Relaxed structures: Fm-3m CaS(100) on Fd-3m Si(100)

1 cell of CaS(100) on 1 of Si(100), with [01-1] along [011]; the film is strained by −4.5% and −4.5% in the plane and +1.5% along its normal. The learned potential PET-MAD placed the film on the substrate, for up to three pairs of terminations. DFT then relaxed up to 6 Å on each side of the interface, with the rest of the substrate held and the rest of the film rigid, and the same atoms of each slab alone.

The strained slab of Fm-3m CaS(100) alone (7 Ca and 7 S atoms), relaxed in r2SCAN+rVV10:
14
Lattice="3.8403 0 0 0 3.8403 0 0 0 30.72" pbc="T T F"
S 1.973 1.909 6.681
Ca 0.053 3.829 6.78
Ca 1.972 1.91 9.581
S 0.052 3.83 9.604
S 1.972 1.911 12.473
Ca 0.052 3.831 12.473
Ca 1.972 1.911 15.357
S 0.052 3.831 15.357
S 1.972 1.911 18.241
Ca 0.052 3.831 18.241
Ca 1.975 1.912 21.134
S 0.054 3.832 21.101
Ca 0.055 3.83 23.941
S 1.975 1.91 24.031
